Relaxed crystal structures

WSCl4 (P-1), relaxed in r2SCAN+rVV10:
{"group": "P-1", "cell": {"a": 6.037, "b": 6.874, "c": 8.162, "alpha": 75.97, "beta": 68.6, "gamma": 86.08}, "sites": [["W", "2i", 0.1381, 0.2578, 0.2821], ["S", "2i", 0.3112, 0.5357, 0.2037], ["Cl", "2i", 0.0793, 0.2338, 0.0268], ["Cl", "2i", 0.1201, 0.1555, 0.5825], ["Cl", "2i", 0.252, 0.6557, 0.6031], ["Cl", "2i", 0.4516, 0.0477, 0.213]]}

WSF4 (I4mm), relaxed in r2SCAN+rVV10:
{"group": "I4mm", "cell": {"a": 6.289, "c": 5.366}, "sites": [["W", "2a", 0, 0, 0], ["S", "2a", 0, 0, 0.3897], ["F", "8d", 0.2834, 0, 0.9091]]}

WSCl4 (I4/m), relaxed in r2SCAN+rVV10:
{"group": "I4/m", "cell": {"a": 7.948, "c": 4.62}, "sites": [["W", "2a", 0, 0, 0], ["S", "2b", 0, 0, 0.5], ["Cl", "8h", 0.0839, 0.2782, 0]]}

WOSCl2 (Imm2), relaxed in r2SCAN+rVV10:
{"group": "Imm2", "cell": {"a": 3.731, "b": 10.763, "c": 5.851}, "sites": [["W", "2a", 0, 0, 0], ["S", "2a", 0, 0, 0.3601], ["O", "2b", 0.5, 0, 0.9528], ["Cl", "4d", 0, 0.2008, 0.8761]]}

WOSCl (C2), relaxed in r2SCAN+rVV10:
{"group": "C2", "cell": {"a": 12.708, "b": 3.779, "c": 6.617, "beta": 105.56}, "sites": [["W", "4c", -0.0005, 0, 0.2073], ["O", "4c", -0.001, 0.4713, 0.239], ["S", "4c", 0.1506, 0.956, 0.0793], ["Cl", "4c", 0.1324, 0.9553, 0.567]]}

WOSCl (C2), relaxed in r2SCAN:
{"group": "C2", "cell": {"a": 13.387, "b": 3.793, "c": 6.636, "beta": 105.03}, "sites": [["W", "4c", -0.0002, 0, 0.2072], ["O", "4c", -0.0004, 0.4684, 0.2381], ["S", "4c", 0.1426, 0.9539, 0.0753], ["Cl", "4c", 0.1252, 0.9527, 0.565]]}

WOSBr (C2), relaxed in r2SCAN+rVV10:
{"group": "C2", "cell": {"a": 13.081, "b": 3.781, "c": 6.809, "beta": 105.1}, "sites": [["W", "4c", -0.0001, 0, 0.2017], ["O", "4c", -0.0001, 0.4719, 0.2319], ["S", "4c", 0.1464, 0.9575, 0.0734], ["Br", "4c", 0.1375, 0.9549, 0.5687]]}

WOSF (C2), relaxed in r2SCAN+rVV10:
{"group": "C2", "cell": {"a": 12.36, "b": 3.744, "c": 6.161, "beta": 113.61}, "sites": [["W", "4c", -0.0004, 0, 0.222], ["O", "4c", -0.0008, 0.4824, 0.2611], ["S", "4c", 0.1628, 0.9737, 0.132], ["F", "4c", 0.1084, 0.9752, 0.5862]]}

WNSCl (C2), relaxed in r2SCAN+rVV10:
{"group": "C2", "cell": {"a": 11.75, "b": 3.96, "c": 6.756, "beta": 104.65}, "sites": [["W", "4c", 0.0041, 0, 0.231], ["N", "4c", 0.0055, 0.4348, 0.246], ["S", "4c", 0.1511, 0.9128, 0.0578], ["Cl", "4c", 0.1461, 0.9159, 0.5691]]}

W2O3SBr4 (Cm), relaxed in r2SCAN+rVV10:
{"group": "Cm", "cell": {"a": 15.358, "b": 3.726, "c": 9.125, "beta": 107.26}, "sites": [["W", "2a", 0, 0, 0], ["W", "2a", 0.0047, 0, 0.4465], ["O", "2a", 0.0019, 0, 0.1879], ["S", "2a", 0.0031, 0, 0.6785], ["O", "2a", 0.4997, 0, 0.9665], ["O", "2a", 0.5047, 0, 0.4188], ["Br", "2a", 0.1633, 0, 0.0277], ["Br", "2a", 0.8361, 0, 0.866], ["Br", "2a", 0.1695, 0, 0.4745], ["Br", "2a", 0.8398, 0, 0.312]]}

WOSCl (C2/m), relaxed in r2SCAN+rVV10:
{"group": "C2/m", "cell": {"a": 12.781, "b": 3.738, "c": 6.636, "beta": 105.6}, "sites": [["W", "4i", 0.0005, 0, 0.2933], ["O", "4i", 0.4989, 0, 0.739], ["S", "4i", 0.1505, 0, 0.5797], ["Cl", "4i", 0.1323, 0, 0.0671]]}
